Relaxed structures from a DFT study of octafluorocyclobutane adsorbed on 4H-SiC(0001), with one H on each top Si atom

They can include metastable forms and reference structures, such as a clean host or a free molecule. Learned potentials proposed many of the starting structures, and made any amorphous part.

A slab (C52F8H24Si48), relaxed in r2SCAN+rVV10 with the first 36 atoms held:
132
Lattice="10.6518 0 0 -5.3259 9.2248 0 0 0 32" pbc="T T F"
H 0 0 5
H 5.326 0 5
H 2.663 1.537 5
H 7.989 1.537 5
H 0 3.075 5
H 5.326 3.075 5
H -2.663 4.612 5
H 2.663 4.612 5
H 0 6.15 5
H 5.326 6.15 5
H -2.663 7.687 5
H 2.663 7.687 5
C 0 0 6.098
C 5.326 0 6.098
C 2.663 1.537 6.098
C 7.989 1.537 6.098
C 0 3.075 6.098
C 5.326 3.075 6.098
C -2.663 4.612 6.098
C 2.663 4.612 6.098
C 0 6.15 6.098
C 5.326 6.15 6.098
C -2.663 7.687 6.098
C 2.663 7.687 6.098
Si 3.551 0 6.729
Si 8.877 0 6.729
Si 0.888 1.537 6.729
Si 6.213 1.537 6.729
Si -1.775 3.075 6.729
Si 3.551 3.075 6.729
Si 0.888 4.612 6.729
Si 6.213 4.612 6.729
Si -1.775 6.15 6.729
Si 3.551 6.15 6.729
Si -4.438 7.687 6.729
Si 0.888 7.687 6.729
C 3.551 0 8.617
C 8.877 0 8.617
C 0.888 1.537 8.617
C 6.214 1.537 8.617
C -1.775 3.075 8.617
C 3.551 3.075 8.617
C 0.888 4.612 8.617
C 6.214 4.612 8.617
C -1.775 6.15 8.617
C 3.551 6.15 8.617
C -4.438 7.687 8.617
C 0.888 7.687 8.617
Si 0 0 9.246
Si 5.326 0 9.246
Si 2.663 1.538 9.246
Si 7.989 1.537 9.246
Si 0 3.075 9.246
Si 5.326 3.075 9.246
Si -2.663 4.612 9.246
Si 2.663 4.612 9.246
Si 0 6.15 9.246
Si 5.326 6.15 9.246
Si -2.663 7.687 9.246
Si 2.663 7.687 9.246
C 0 0 11.129
C 5.326 0 11.129
C 2.663 1.538 11.129
C 7.989 1.537 11.129
C 0 3.075 11.129
C 5.326 3.075 11.129
C -2.663 4.612 11.129
C 2.663 4.612 11.129
C 0 6.15 11.129
C 5.326 6.15 11.129
C -2.663 7.687 11.129
C 2.663 7.687 11.129
Si 1.775 0 11.763
Si 7.101 0 11.763
Si -0.887 1.537 11.764
Si 4.438 1.537 11.764
Si 1.775 3.075 11.764
Si 7.101 3.075 11.764
Si -0.887 4.612 11.764
Si 4.438 4.612 11.764
Si 1.775 6.15 11.764
Si -3.551 6.15 11.764
Si -0.887 7.687 11.764
Si 4.438 7.687 11.764
C 1.775 0 13.655
C 7.101 -0.001 13.655
C -0.887 1.537 13.655
C 4.438 1.537 13.655
C 1.775 3.075 13.657
C 7.101 3.074 13.656
C -0.888 4.612 13.655
C 4.438 4.612 13.655
C 1.775 6.149 13.657
C -3.551 6.15 13.656
C -0.887 7.687 13.655
C 4.438 7.687 13.655
Si 0 0 14.272
Si 5.326 0 14.272
Si 2.663 1.537 14.273
Si 7.989 1.536 14.272
Si -0.001 3.075 14.273
Si 5.325 3.075 14.272
Si -2.663 4.612 14.271
Si 2.664 4.612 14.274
Si -0.001 6.149 14.273
Si 5.325 6.15 14.272
Si -2.662 7.688 14.272
Si 2.663 7.687 14.273
H 5.327 0.001 15.763
H 2.664 1.536 15.763
H 7.993 1.53 15.761
H -0.004 3.076 15.764
H 5.321 3.075 15.762
H -2.662 4.613 15.759
H 2.666 4.612 15.765
H -0.003 6.149 15.764
H 5.321 6.15 15.762
H -2.659 7.694 15.761
H 2.664 7.688 15.763
H -5.325 9.223 15.763
F 7.156 2.946 17.884
F -3.517 6.313 17.89
F 5.1 4.617 18.237
F -1.473 4.642 18.315
C 7.13 3.52 19.093
C 7.116 5.735 19.098
C -2.424 4.634 19.249
C 6.014 4.62 19.208
F 7.119 2.587 20.044
F -3.559 6.664 20.052
F 5.417 4.614 20.405
F -1.874 4.635 20.469

A slab (C52F8H24Si48), relaxed in r2SCAN+rVV10 with the first 36 atoms held:
132
Lattice="10.6518 0 0 -5.3259 9.2248 0 0 0 32" pbc="T T F"
H 0 0 5
H 5.326 0 5
H 2.663 1.537 5
H 7.989 1.537 5
H 0 3.075 5
H 5.326 3.075 5
H -2.663 4.612 5
H 2.663 4.612 5
H 0 6.15 5
H 5.326 6.15 5
H -2.663 7.687 5
H 2.663 7.687 5
C 0 0 6.098
C 5.326 0 6.098
C 2.663 1.537 6.098
C 7.989 1.537 6.098
C 0 3.075 6.098
C 5.326 3.075 6.098
C -2.663 4.612 6.098
C 2.663 4.612 6.098
C 0 6.15 6.098
C 5.326 6.15 6.098
C -2.663 7.687 6.098
C 2.663 7.687 6.098
Si 3.551 0 6.729
Si 8.877 0 6.729
Si 0.888 1.537 6.729
Si 6.213 1.537 6.729
Si -1.775 3.075 6.729
Si 3.551 3.075 6.729
Si 0.888 4.612 6.729
Si 6.213 4.612 6.729
Si -1.775 6.15 6.729
Si 3.551 6.15 6.729
Si -4.438 7.687 6.729
Si 0.888 7.687 6.729
C 3.551 0 8.617
C 8.877 0 8.617
C 0.888 1.537 8.617
C 6.214 1.537 8.617
C -1.775 3.075 8.617
C 3.551 3.075 8.617
C 0.888 4.612 8.617
C 6.214 4.612 8.617
C -1.775 6.15 8.617
C 3.551 6.15 8.617
C -4.438 7.687 8.617
C 0.888 7.687 8.617
Si 0 0 9.246
Si 5.326 0 9.246
Si 2.663 1.537 9.246
Si 7.989 1.537 9.246
Si 0 3.075 9.246
Si 5.326 3.075 9.246
Si -2.663 4.612 9.246
Si 2.663 4.612 9.246
Si 0 6.15 9.246
Si 5.326 6.15 9.246
Si -2.663 7.687 9.246
Si 2.663 7.687 9.246
C 0 0 11.129
C 5.326 0 11.129
C 2.663 1.537 11.129
C 7.989 1.537 11.129
C 0 3.075 11.129
C 5.326 3.075 11.13
C -2.663 4.612 11.129
C 2.663 4.612 11.13
C 0 6.15 11.129
C 5.326 6.15 11.13
C -2.663 7.687 11.129
C 2.663 7.687 11.129
Si 1.775 0 11.763
Si 7.101 -0.001 11.763
Si -0.888 1.537 11.764
Si 4.439 1.537 11.765
Si 1.776 3.075 11.764
Si 7.101 3.075 11.764
Si -0.887 4.612 11.764
Si 4.438 4.612 11.765
Si -3.55 6.15 11.764
Si 1.776 6.15 11.764
Si -0.888 7.687 11.764
Si 4.439 7.687 11.764
C 1.775 0.001 13.655
C 7.101 -0.001 13.655
C -0.888 1.537 13.656
C 4.439 1.537 13.658
C 1.776 3.075 13.656
C 7.101 3.075 13.656
C -0.887 4.612 13.656
C 4.438 4.612 13.658
C -3.551 6.15 13.656
C 1.776 6.15 13.656
C -0.888 7.687 13.656
C 4.439 7.687 13.658
Si 0 0 14.273
Si 5.326 -0.001 14.273
Si 2.663 1.537 14.273
Si 7.988 1.536 14.272
Si 0 3.075 14.273
Si 5.327 3.075 14.274
Si -2.662 4.612 14.271
Si 2.662 4.612 14.274
Si 0 6.15 14.273
Si 5.327 6.15 14.274
Si -2.664 7.688 14.272
Si 2.663 7.687 14.273
H 0.001 0.002 15.764
H 2.661 1.537 15.764
H 7.985 1.53 15.761
H 0.003 3.073 15.762
H 5.33 3.075 15.765
H -2.664 4.613 15.76
H 2.659 4.612 15.765
H 5.33 6.149 15.765
H 0.003 6.151 15.762
H -2.667 7.694 15.761
H 2.661 7.687 15.764
H 0.001 9.222 15.764
F 8.771 2.933 17.893
F -1.85 6.314 17.899
F 0.181 4.604 18.187
F 6.768 4.641 18.356
C -1.826 3.513 19.099
C -1.806 5.729 19.103
C -0.704 4.611 19.183
C 7.734 4.631 19.274
F 8.856 2.585 20.053
F -1.758 6.652 20.061
F -0.074 4.602 20.364
F 7.204 4.633 20.503

A slab (C52F8H24Si48), relaxed in r2SCAN+rVV10 with the first 36 atoms held:
132
Lattice="10.6518 0 0 -5.3259 9.2248 0 0 0 32" pbc="T T F"
H 0 0 5
H 5.326 0 5
H 2.663 1.537 5
H 7.989 1.537 5
H 0 3.075 5
H 5.326 3.075 5
H -2.663 4.612 5
H 2.663 4.612 5
H 0 6.15 5
H 5.326 6.15 5
H -2.663 7.687 5
H 2.663 7.687 5
C 0 0 6.098
C 5.326 0 6.098
C 2.663 1.537 6.098
C 7.989 1.537 6.098
C 0 3.075 6.098
C 5.326 3.075 6.098
C -2.663 4.612 6.098
C 2.663 4.612 6.098
C 0 6.15 6.098
C 5.326 6.15 6.098
C -2.663 7.687 6.098
C 2.663 7.687 6.098
Si 3.551 0 6.729
Si 8.877 0 6.729
Si 0.888 1.537 6.729
Si 6.213 1.537 6.729
Si -1.775 3.075 6.729
Si 3.551 3.075 6.729
Si 0.888 4.612 6.729
Si 6.213 4.612 6.729
Si -1.775 6.15 6.729
Si 3.551 6.15 6.729
Si -4.438 7.687 6.729
Si 0.888 7.687 6.729
C 3.551 0 8.617
C 8.877 0 8.617
C 0.888 1.537 8.617
C 6.214 1.537 8.617
C -1.775 3.075 8.617
C 3.551 3.075 8.617
C 0.888 4.612 8.617
C 6.214 4.612 8.617
C -1.775 6.15 8.617
C 3.551 6.15 8.617
C -4.438 7.687 8.617
C 0.888 7.687 8.617
Si 0 0 9.246
Si 5.326 0 9.246
Si 2.663 1.537 9.246
Si 7.989 1.537 9.246
Si 0 3.075 9.246
Si 5.326 3.075 9.246
Si -2.663 4.612 9.246
Si 2.663 4.612 9.246
Si 0 6.15 9.246
Si 5.326 6.15 9.246
Si -2.663 7.687 9.246
Si 2.663 7.687 9.246
C 0 0 11.13
C 5.326 0 11.129
C 2.663 1.537 11.129
C 7.989 1.537 11.129
C 0 3.075 11.129
C 5.326 3.075 11.13
C -2.663 4.612 11.129
C 2.663 4.612 11.129
C 0 6.15 11.129
C 5.326 6.15 11.13
C -2.663 7.687 11.129
C 2.663 7.687 11.129
Si 1.776 0 11.764
Si 7.101 -0.001 11.763
Si -0.887 1.537 11.764
Si 4.439 1.537 11.764
Si 1.776 3.075 11.764
Si 7.101 3.075 11.763
Si -0.887 4.612 11.763
Si 4.439 4.612 11.764
Si -3.55 6.15 11.764
Si 1.776 6.15 11.764
Si -0.887 7.687 11.764
Si 4.438 7.687 11.764
C 1.776 0 13.656
C 7.101 -0.001 13.655
C -0.887 1.538 13.657
C 4.439 1.537 13.657
C 1.776 3.075 13.655
C 7.101 3.075 13.656
C -0.887 4.613 13.655
C 4.439 4.612 13.657
C -3.55 6.15 13.657
C 1.776 6.15 13.656
C -0.888 7.687 13.655
C 4.438 7.687 13.656
Si 0 -0.001 14.273
Si 2.663 1.538 14.273
Si 7.989 1.537 14.266
Si 0.001 3.076 14.273
Si 5.326 3.075 14.274
Si -2.662 4.612 14.273
Si 2.663 4.612 14.273
Si 0 6.15 14.273
Si 5.326 6.15 14.274
Si -2.662 7.687 14.273
Si 2.663 7.687 14.273
Si 0 9.224 14.273
H 2.662 1.538 15.764
H 7.989 1.537 15.755
H 0.003 3.082 15.761
H 5.328 3.076 15.764
H -2.66 4.611 15.763
H 2.663 4.612 15.764
H 0 6.15 15.763
H 5.326 6.15 15.764
H -2.662 7.687 15.764
H 2.661 7.688 15.763
H -0.002 9.219 15.762
H 5.326 9.222 15.764
F -0.946 1.743 17.921
F 6.348 1.279 17.967
F 7.449 3.159 18.208
F 3.286 9.09 18.21
C 8.728 1.142 18.598
C 7.343 1.887 18.612
C 8.805 1.286 20.161
C 7.308 1.76 20.178
F -1.007 2.26 20.533
F 6.477 0.79 20.582
F 9.067 0.167 20.834
F 7.063 2.886 20.845

A slab (C52F8H24Si48), relaxed in r2SCAN+rVV10 with the first 36 atoms held:
132
Lattice="10.6518 0 0 -5.3259 9.2248 0 0 0 32" pbc="T T F"
H 0 0 5
H 5.326 0 5
H 2.663 1.537 5
H 7.989 1.537 5
H 0 3.075 5
H 5.326 3.075 5
H -2.663 4.612 5
H 2.663 4.612 5
H 0 6.15 5
H 5.326 6.15 5
H -2.663 7.687 5
H 2.663 7.687 5
C 0 0 6.098
C 5.326 0 6.098
C 2.663 1.537 6.098
C 7.989 1.537 6.098
C 0 3.075 6.098
C 5.326 3.075 6.098
C -2.663 4.612 6.098
C 2.663 4.612 6.098
C 0 6.15 6.098
C 5.326 6.15 6.098
C -2.663 7.687 6.098
C 2.663 7.687 6.098
Si 3.551 0 6.729
Si 8.877 0 6.729
Si 0.888 1.537 6.729
Si 6.213 1.537 6.729
Si -1.775 3.075 6.729
Si 3.551 3.075 6.729
Si 0.888 4.612 6.729
Si 6.213 4.612 6.729
Si -1.775 6.15 6.729
Si 3.551 6.15 6.729
Si -4.438 7.687 6.729
Si 0.888 7.687 6.729
C 3.551 0 8.617
C 8.877 0 8.617
C 0.888 1.537 8.617
C 6.214 1.537 8.617
C -1.775 3.075 8.617
C 3.551 3.075 8.617
C 0.888 4.612 8.617
C 6.214 4.612 8.617
C -1.775 6.15 8.617
C 3.551 6.15 8.617
C -4.438 7.687 8.617
C 0.888 7.687 8.617
Si 0 0 9.245
Si 5.326 0 9.246
Si 2.663 1.537 9.246
Si 7.989 1.537 9.246
Si 0 3.075 9.245
Si 5.326 3.075 9.246
Si -2.663 4.612 9.246
Si 2.663 4.612 9.246
Si 0 6.15 9.246
Si 5.326 6.15 9.246
Si -2.663 7.687 9.246
Si 2.663 7.687 9.246
C 0 0 11.128
C 5.326 0 11.13
C 2.664 1.537 11.129
C 7.989 1.537 11.129
C 0 3.075 11.129
C 5.326 3.075 11.129
C -2.663 4.612 11.129
C 2.663 4.612 11.129
C 0 6.15 11.13
C 5.326 6.15 11.129
C -2.663 7.687 11.129
C 2.663 7.687 11.129
Si 1.776 0 11.763
Si 7.101 0 11.764
Si -0.887 1.537 11.762
Si 4.439 1.537 11.765
Si 1.776 3.075 11.763
Si 7.101 3.075 11.764
Si -0.887 4.612 11.764
Si 4.439 4.612 11.764
Si -3.55 6.15 11.764
Si 1.776 6.15 11.764
Si -0.887 7.687 11.765
Si 4.438 7.688 11.762
C 1.775 0 13.655
C 7.101 0 13.657
C -0.887 1.537 13.654
C 4.439 1.537 13.657
C 1.777 3.075 13.654
C 7.102 3.075 13.656
C -0.887 4.612 13.656
C 4.438 4.612 13.655
C -3.551 6.149 13.656
C 1.776 6.15 13.656
C -0.888 7.687 13.657
C 4.438 7.688 13.653
Si 0 0 14.271
Si 5.326 -0.001 14.274
Si 2.663 1.537 14.272
Si 7.99 1.537 14.273
Si 0.002 3.073 14.27
Si 5.327 3.075 14.274
Si -2.662 4.612 14.271
Si 2.663 4.612 14.272
Si 0 6.149 14.274
Si 5.325 6.151 14.271
Si -2.664 7.687 14.273
Si 2.664 7.687 14.272
H 10.651 0 15.762
H 2.661 1.538 15.763
H 7.993 1.537 15.763
H 0.009 3.065 15.758
H 5.328 3.078 15.765
H -2.66 4.613 15.76
H 2.663 4.611 15.763
H 0.001 6.147 15.764
H 5.316 6.157 15.758
H -2.668 7.689 15.763
H 2.665 7.687 15.763
H 0 9.224 15.765
F -0.88 4.04 17.963
F 6.449 5.433 17.966
F 7.356 2.939 18.139
F -1.785 6.533 18.112
C -1.512 4.313 19.11
C 7.089 5.173 19.111
C 7.684 3.718 19.173
C -2.107 5.768 19.158
F -0.738 3.994 20.148
F 6.321 5.503 20.15
F 7.422 3.091 20.323
F -1.837 6.409 20.299
